Relaxed crystal structures

ThO (P4/nmm), relaxed in r2SCAN+rVV10:
{"group": "P4/nmm", "origin": 2, "cell": {"a": 4.062, "c": 5.544}, "sites": [["O", "2a", 0.75, 0.25, 0], ["Th", "2c", 0.25, 0.25, 0.2204]]}

Ac2PoO2 (I4/mmm), relaxed in r2SCAN+rVV10:
{"group": "I4/mmm", "cell": {"a": 4.279, "c": 13.692}, "sites": [["Ac", "4e", 0, 0, 0.341], ["O", "4d", 0, 0.5, 0.25], ["Po", "2a", 0, 0, 0]]}

Lu2PoO2 (I4/mmm), relaxed in r2SCAN+rVV10:
{"group": "I4/mmm", "cell": {"a": 3.873, "c": 12.302}, "sites": [["Lu", "4e", 0, 0, 0.3345], ["O", "4d", 0, 0.5, 0.25], ["Po", "2a", 0, 0, 0]]}

Sc2PoO2 (I4/mmm), relaxed in r2SCAN+rVV10:
{"group": "I4/mmm", "cell": {"a": 3.742, "c": 11.908}, "sites": [["Sc", "4e", 0, 0, 0.3299], ["O", "4d", 0, 0.5, 0.25], ["Po", "2a", 0, 0, 0]]}

Sc2O2Se (I4/mmm), relaxed in r2SCAN+rVV10:
{"group": "I4/mmm", "cell": {"a": 3.599, "c": 11.274}, "sites": [["Sc", "4e", 0, 0, 0.3399], ["O", "4d", 0, 0.5, 0.25], ["Se", "2a", 0, 0, 0]]}

La2AuO2 (I4/mmm), relaxed in r2SCAN+rVV10:
{"group": "I4/mmm", "cell": {"a": 4.06, "c": 12.652}, "sites": [["La", "4e", 0, 0, 0.3463], ["O", "4d", 0, 0.5, 0.25], ["Au", "2a", 0, 0, 0]]}
